Relaxed structures from a DFT study of interstitial F in amorphous In-Ga oxide (In:Ga = 3:1)

They can include metastable forms and reference structures, such as a clean host or a free molecule. Learned potentials proposed many of the starting structures, and made any amorphous part.

A periodic cell (FGa18In54O108, charge -1), relaxed in r2SCAN:
181
Lattice="13.2629 0 0 0 13.2629 0 0 0 13.2629" pbc="T T T"
O 8.556 6.031 0.053
O 1.499 1.387 0.169
O 4.313 9.994 0.167
O 9.046 1.189 0.262
O 5.163 7.459 0.446
Ga 7.262 1.507 0.508
O 10.612 8.777 0.499
O 4.046 12.657 0.747
O 0.652 4.174 0.937
O 7.705 9.062 0.982
O 12.313 11.701 1.014
In 7.341 4.798 1.15
In 2.554 10.787 1.137
O 9.452 11.362 1.087
In 11.977 5.009 1.198
O 1.004 9.249 1.154
In 10.315 2.207 1.53
In 4.014 6.056 1.515
In 9.143 7.56 1.539
O 2.015 6.686 1.62
O 6.339 11.371 1.59
O 2.897 2.949 1.733
In 5.609 9.197 1.658
O 5.471 4.654 1.921
In 11.155 10.212 1.998
O 6.45 1.407 2.186
O 10.626 6.211 2.186
O 1.53 12.291 2.247
In 1.686 1.287 2.334
O 8.641 3.545 2.257
O 11.604 3.405 2.466
In 5.247 12.917 2.523
In 8.12 10.707 2.609
In 1.428 4.604 2.818
O 7.858 6.327 2.789
In 0.61 7.857 2.784
In 4.636 2.987 2.86
Ga 12.967 12.304 2.95
O 13.003 0.88 2.978
O 3.543 10.327 3.033
O 4.638 7.652 3.113
O 9.617 9.181 3.1
O 3.531 0.663 3.342
O 9.728 1.25 3.289
O 13.252 5.976 3.527
O 12.46 9.243 3.483
O 11.222 11.814 3.458
O 3.376 4.843 3.59
In 9.588 5.078 3.583
O 6.667 9.376 3.599
In 7.885 2.175 3.864
O 8.273 12.206 4.016
O 0.989 3.011 4.091
In 6.543 7.217 4.072
In 2.698 12.037 4.066
Ga 3.533 8.761 4.155
In 12.14 2.3 4.335
Ga 9.982 12.925 4.31
O 1.712 8.593 4.395
O 5.503 12.035 4.444
O 5.768 2.521 4.521
O 0.584 11.645 4.594
In 10.851 8.672 4.758
O 11.035 4.13 4.899
O 8.328 3.963 5.001
O 10.008 6.709 5.043
Ga 6.004 10.333 5.045
O 5.786 5.495 5.108
Ga 3.945 5.357 5.242
Ga 0.342 9.883 5.209
O 11.204 0.66 5.45
In 12.268 5.747 5.506
O 4.498 9.436 5.61
O 8.274 1.167 5.741
O 3.477 7.039 5.81
In 6.98 12.854 5.775
O 12.652 7.774 5.87
O 2.693 1.482 6.05
O 6.952 7.841 6.025
Ga 6.952 4.526 6.12
O 11.983 10.315 6.079
O 2.937 11.886 6.055
In 1.478 3.203 6.159
In 4.713 2.023 6.261
O 9.746 12.173 6.324
O 12.697 2.703 6.409
O 9.614 9.162 6.391
O 3.602 3.998 6.459
O 0.95 5.311 6.546
In 1.462 7.445 6.491
O 7.11 10.85 6.473
In 9.885 4.064 6.653
In 12.083 12.345 6.663
In 8.836 7.201 6.758
O 1.377 9.524 6.8
Ga 2.316 0.04 7.029
O 5.462 0.282 7.017
In 5.113 7.82 7.034
Ga 9.628 0.742 7.077
Ga 8.875 10.732 7.065
O 6.26 3.271 7.293
O 8.188 5.265 7.322
O 11.198 5.489 7.371
O 0.555 0.098 7.649
In 3.054 10.449 7.55
O 9.441 2.495 7.871
In 11.404 9.383 7.947
O 5.307 6.076 8.102
O 11.142 0.341 8.216
In 12.577 1.977 8.312
O 4.617 9.381 8.34
F 8.379 0.007 8.376
O 1.229 3.137 8.37
In 4.576 4.132 8.427
Ga 1.269 5.128 8.524
O 1.911 6.941 8.49
O 9.973 7.606 8.513
O 3.006 12.444 8.561
O 9.682 10.575 8.748
O 12.416 11.167 8.66
O 4.035 2.048 8.76
Ga 11.543 6.385 8.95
In 4.932 0.065 9.048
In 7.668 2.955 8.958
O 12.506 8.008 9.036
O 7.083 8.444 9.192
O 6.34 11.719 9.308
O 12.944 5.164 9.422
Ga 6.018 9.932 9.473
In 0.896 12.188 9.477
O 1.897 10.23 9.559
O 2.921 4.647 9.695
Ga 8.75 7.969 9.836
O 6.587 1.343 9.893
In 6.23 6.28 9.925
In 10.877 12.042 9.864
In 2.414 2.531 10.042
O 6.047 4.089 10.038
In 1.133 8.225 9.964
O 12.112 2.215 10.32
O 8.181 6.266 10.337
O 1.688 0.645 10.609
In 7.649 12.885 10.56
O 8.887 3.358 10.658
O 11.03 6.204 10.793
O 9.645 0.133 11.001
O 4.583 6.714 11.066
O 5.184 9.623 11.092
In 3.231 10.558 11.143
O 4.306 12.396 11.141
O 12.753 12.557 11.051
Ga 3.077 5.652 11.266
O 1.363 6.395 11.303
O 9.511 8.629 11.303
In 10.334 2.138 11.43
In 5.716 2.513 11.488
In 12.866 4.919 11.487
O 1.064 3.35 11.621
In 9.367 5.154 11.64
O 13.175 8.976 11.69
O 3.691 2.271 11.848
O 2.692 8.576 11.781
In 0.04 1.304 11.859
O 10.793 11.038 11.874
O 7.502 11.253 11.869
In 11.372 7.947 11.989
Ga 4.519 8.251 12.18
In 3.004 0.281 12.399
In 13.008 10.941 12.449
O 6.414 0.53 12.458
O 1.84 11.499 12.478
O 11.054 4.047 12.579
In 8.942 10.025 12.714
In 5.673 11.735 12.81
O 3.263 4.906 12.94
O 11.54 1.247 13.043
O 6.907 3.192 13.057
O 12.601 6.514 13.08
In 1.219 7.632 13.064
In 10.428 12.728 13.125
Ga 2.132 3.378 13.243

A periodic cell (FGa18In54O108, charge -1), relaxed in HSE06:
181
Lattice="13.2629 0 0 0 13.2629 0 0 0 13.2629" pbc="T T T"
Ga 2.104 3.381 0.016
O 8.558 6.009 0.046
O 1.506 1.382 0.149
O 4.318 10.024 0.155
O 9.043 1.192 0.257
O 5.135 7.493 0.437
Ga 7.255 1.497 0.512
O 10.604 8.768 0.497
O 4.043 12.693 0.741
O 0.658 4.171 0.994
O 7.713 9.054 0.97
O 12.289 11.687 0.976
In 7.355 4.787 1.147
In 2.544 10.758 1.118
O 9.446 11.356 1.065
In 11.967 4.963 1.186
O 1.015 9.219 1.158
In 4.009 6.085 1.498
In 9.149 7.55 1.533
In 10.269 2.186 1.563
O 2.018 6.684 1.62
In 5.621 9.209 1.635
O 6.331 11.373 1.592
O 2.904 2.889 1.758
O 5.474 4.694 1.889
In 11.156 10.213 1.982
O 6.439 1.391 2.185
O 10.607 6.156 2.156
O 1.507 12.227 2.222
In 1.752 1.176 2.275
O 8.628 3.543 2.273
O 11.604 3.348 2.457
In 5.231 12.911 2.531
In 8.124 10.7 2.589
In 4.644 3.06 2.847
O 7.871 6.329 2.793
In 0.625 7.865 2.798
In 1.424 4.612 2.86
O 3.547 10.309 3.008
Ga 12.983 12.294 2.987
O 13.121 0.867 3.064
O 4.652 7.641 3.102
O 9.627 9.18 3.078
O 9.643 1.201 3.264
O 3.494 0.545 3.369
O 11.232 11.829 3.428
O 0.002 6.002 3.538
O 12.446 9.232 3.464
O 3.385 4.841 3.592
In 9.588 5.081 3.595
O 6.677 9.36 3.572
In 7.86 2.178 3.873
O 8.302 12.126 4.044
In 6.543 7.213 4.058
Ga 3.553 8.756 4.135
In 2.673 11.958 4.066
O 0.948 3.119 4.191
Ga 9.977 12.917 4.304
In 12.193 2.317 4.359
O 1.741 8.584 4.393
O 5.538 12.017 4.434
O 5.734 2.518 4.496
O 0.602 11.57 4.581
In 10.854 8.689 4.738
O 11.054 4.154 4.9
O 8.337 3.954 5
O 10.042 6.73 5.031
Ga 6.038 10.318 5.026
O 5.801 5.489 5.103
Ga 3.963 5.351 5.248
Ga 0.336 9.828 5.246
O 11.218 0.666 5.413
In 12.285 5.782 5.498
O 4.539 9.408 5.571
O 8.257 1.137 5.72
O 3.493 7.02 5.836
O 12.71 7.811 5.833
In 6.964 12.841 5.775
O 6.968 7.823 6.008
O 2.693 1.513 6.095
Ga 6.978 4.542 6.125
O 11.997 10.334 6.109
O 2.935 11.877 6.057
In 1.466 3.22 6.217
In 4.71 2.046 6.259
O 9.77 12.191 6.322
O 9.635 9.172 6.372
O 12.681 2.705 6.455
O 3.613 4.007 6.475
In 1.497 7.435 6.516
O 7.129 10.848 6.465
O 0.944 5.329 6.587
In 9.916 4.085 6.654
In 8.861 7.219 6.737
In 12.061 12.363 6.675
O 1.415 9.501 6.809
Ga 2.314 0.037 7.015
O 5.461 0.312 7.007
In 5.135 7.822 7.022
Ga 8.895 10.744 7.039
Ga 9.608 0.754 7.071
O 6.269 3.294 7.293
O 8.226 5.293 7.287
O 11.209 5.531 7.357
O 0.552 0.088 7.642
In 3.05 10.463 7.569
O 9.406 2.516 7.834
In 11.4 9.418 7.965
O 5.311 6.092 8.118
O 11.127 0.361 8.206
In 12.582 1.963 8.331
O 4.635 9.403 8.291
F 8.368 0.021 8.36
O 1.218 3.151 8.408
In 4.585 4.142 8.434
O 1.894 6.954 8.525
O 9.955 7.627 8.511
Ga 1.257 5.144 8.555
O 3.006 12.456 8.554
O 9.696 10.6 8.722
O 12.406 11.195 8.676
O 4.045 2.066 8.782
Ga 11.535 6.415 8.948
In 4.933 0.081 9.031
In 7.665 2.942 8.963
O 12.499 8.033 9.024
O 7.074 8.457 9.221
O 6.323 11.735 9.321
O 12.927 5.189 9.438
Ga 6.004 9.943 9.467
In 0.893 12.2 9.473
O 1.889 10.245 9.573
O 2.925 4.649 9.703
Ga 8.74 7.965 9.845
O 6.591 1.345 9.899
In 6.218 6.283 9.937
In 10.867 12.061 9.863
O 6.057 4.088 10.036
In 1.115 8.24 9.978
In 2.422 2.54 10.056
O 12.104 2.192 10.323
O 8.161 6.273 10.353
O 1.678 0.659 10.605
In 7.629 12.884 10.583
O 8.905 3.358 10.65
O 11.009 6.228 10.787
O 9.625 0.139 10.988
O 12.759 12.559 11.046
O 4.579 6.69 11.09
O 5.133 9.606 11.053
O 4.295 12.389 11.146
In 3.216 10.563 11.157
Ga 3.066 5.638 11.281
O 1.363 6.397 11.315
O 9.511 8.639 11.302
In 10.333 2.132 11.435
In 5.722 2.514 11.484
In 12.86 4.929 11.485
O 1.053 3.358 11.645
In 9.368 5.155 11.625
O 13.152 8.973 11.698
O 3.709 2.257 11.826
O 2.671 8.58 11.796
In 0.035 1.304 11.856
O 10.774 11.058 11.853
O 7.471 11.244 11.874
In 11.36 7.94 12.002
Ga 4.497 8.252 12.161
In 3.011 0.286 12.376
O 6.425 0.527 12.45
In 12.995 10.946 12.426
O 1.827 11.491 12.478
O 11.069 4.057 12.551
In 8.929 10.029 12.702
In 5.657 11.759 12.823
O 11.531 1.238 13.029
O 3.245 4.889 12.956
O 6.891 3.18 13.068
O 12.594 6.491 13.077
In 1.202 7.617 13.072
In 10.435 12.722 13.123

A periodic cell (Ga18In54O108), relaxed in r2SCAN:
180
Lattice="13.2629 0 0 0 13.2629 0 0 0 13.2629" pbc="T T T"
O 8.529 6.085 0.016
Ga 2.03 3.327 0.097
O 8.883 1.24 0.326
O 1.45 1.309 0.278
O 10.683 8.777 0.428
Ga 7.18 1.768 0.614
O 4.975 7.637 0.567
O 3.9 12.446 0.812
O 7.734 9.103 0.884
O 0.529 4.094 1.031
In 11.899 5.029 1.117
O 9.556 11.371 1.066
In 7.335 4.866 1.178
O 1.244 9.1 1.304
In 2.215 10.972 1.332
O 12.881 11.392 1.315
In 10.373 2.17 1.429
O 6.429 11.479 1.43
In 9.177 7.593 1.498
In 5.513 9.446 1.49
In 3.976 6.061 1.565
O 1.926 6.546 1.745
O 2.854 2.937 1.79
In 11.243 10.212 1.947
O 5.476 4.706 2.013
O 8.629 3.543 2.226
O 10.662 6.271 2.196
O 6.492 1.553 2.326
In 5.342 13.034 2.291
In 1.675 1.336 2.511
O 11.45 3.522 2.476
In 8.143 10.678 2.515
O 7.915 6.345 2.782
O 3.701 10.242 2.779
O 1.685 12.382 2.785
In 1.372 4.646 2.865
In 0.6 7.834 2.904
O 12.908 0.888 2.975
In 4.598 3.017 2.966
O 9.64 9.202 3.034
O 4.503 7.477 3.216
Ga 12.997 12.318 3.17
O 3.77 0.844 3.305
O 9.938 1.369 3.349
O 6.588 9.37 3.412
O 11.209 11.788 3.386
In 9.662 5.088 3.578
O 12.467 9.231 3.602
O 3.322 4.731 3.686
O 0.046 6.021 3.801
In 7.899 2.263 3.88
In 6.458 7.178 3.938
Ga 3.514 8.789 4.042
O 8.296 12.099 4.037
O 0.961 2.971 4.064
In 3.319 12.151 4.145
Ga 9.935 12.917 4.06
In 12.069 2.384 4.227
O 5.481 11.986 4.312
O 1.711 8.754 4.438
O 5.783 2.776 4.667
In 10.732 8.867 4.803
O 0.311 11.836 4.946
O 8.338 4.041 4.982
O 11.023 4.135 4.999
Ga 6.029 10.204 4.976
O 10.111 6.827 5.12
Ga 3.878 5.299 5.302
O 5.706 5.624 5.267
Ga 0.389 9.984 5.255
O 4.439 9.425 5.526
O 8.196 1.166 5.618
O 10.722 0.057 5.683
In 12.201 5.788 5.653
O 6.898 7.971 5.83
O 3.379 6.967 5.876
In 6.975 12.796 5.856
O 2.725 1.413 6.011
O 2.803 11.756 6.024
Ga 6.903 4.514 6.079
O 11.922 10.222 6.074
In 1.438 3.109 6.152
In 4.739 2.043 6.338
O 12.705 2.275 6.267
O 12.65 7.719 6.301
O 6.952 10.78 6.434
O 9.49 9.387 6.459
O 3.579 3.96 6.564
O 0.93 5.201 6.61
In 1.468 7.417 6.576
In 9.769 4.107 6.719
In 8.754 7.378 6.726
In 12.257 12.27 6.677
In 5.108 7.681 6.893
O 1.312 9.529 6.922
O 5.383 0.223 7.025
Ga 9.574 0.706 7.035
Ga 2.33 13.239 7.002
O 8.144 5.413 7.21
O 6.293 3.298 7.355
O 11.247 5.28 7.522
Ga 8.496 10.539 7.53
In 3.101 10.374 7.575
O 8.375 12.651 7.634
O 0.619 0.041 7.75
O 9.355 2.414 7.844
In 11.834 9.122 7.853
O 11.149 0.244 8.194
O 5.316 6.125 8.239
In 12.591 1.867 8.291
O 4.621 9.19 8.3
O 1.193 3.035 8.35
O 10.182 7.657 8.403
In 4.596 4.159 8.496
Ga 1.289 5.061 8.541
O 1.919 6.891 8.548
O 7.652 8.922 8.526
O 3.058 12.386 8.519
O 12.465 11.038 8.624
O 4.097 2.028 8.832
In 7.622 2.854 9.018
Ga 11.586 6.314 9.017
In 4.941 0.006 9.108
O 9.366 10.866 9.195
Ga 6.099 9.644 9.321
O 12.553 7.95 9.417
O 6.203 11.465 9.425
O 13.007 5.124 9.494
In 1.023 12.127 9.522
O 2.884 4.57 9.743
Ga 8.885 8.078 9.685
O 2.038 10.216 9.665
O 6.72 1.103 9.929
In 11.035 12.025 9.857
In 7.998 12.507 9.858
In 2.397 2.461 10.055
O 6.081 4.015 10.082
In 6.224 6.285 10.08
O 8.228 6.396 10.147
In 1.3 8.188 10.079
O 12.196 2.161 10.299
O 8.928 3.44 10.576
O 9.674 0.261 10.745
O 1.736 0.589 10.7
O 6.065 8.45 10.723
O 11.027 6.15 10.818
O 12.825 12.519 11.006
O 9.617 8.637 11.216
O 4.317 12.428 11.153
In 10.392 2.219 11.301
Ga 3.056 5.48 11.387
O 4.649 6.348 11.378
O 1.43 6.382 11.396
In 3.238 10.586 11.386
In 5.692 2.451 11.494
In 12.895 4.896 11.532
In 9.302 5.231 11.581
O 1.038 3.292 11.697
O 2.905 8.528 11.732
In 0.022 1.238 11.922
O 3.662 2.277 11.854
In 11.508 7.968 11.869
O 0.064 9.027 11.852
O 10.838 11.121 11.922
O 7.902 11.671 11.911
Ga 4.762 8.131 12.053
In 3.055 0.321 12.504
In 12.93 11.011 12.507
O 11.014 4.023 12.577
O 1.791 11.508 12.587
In 5.92 11.939 12.598
In 9.016 9.969 12.66
O 4.901 10.059 12.692
In 9.801 12.796 12.798
O 6.002 0.766 12.873
O 11.381 1.136 12.964
O 6.892 3.354 12.996
O 3.146 4.843 13.101
O 12.637 6.509 13.056
In 1.31 7.598 13.139
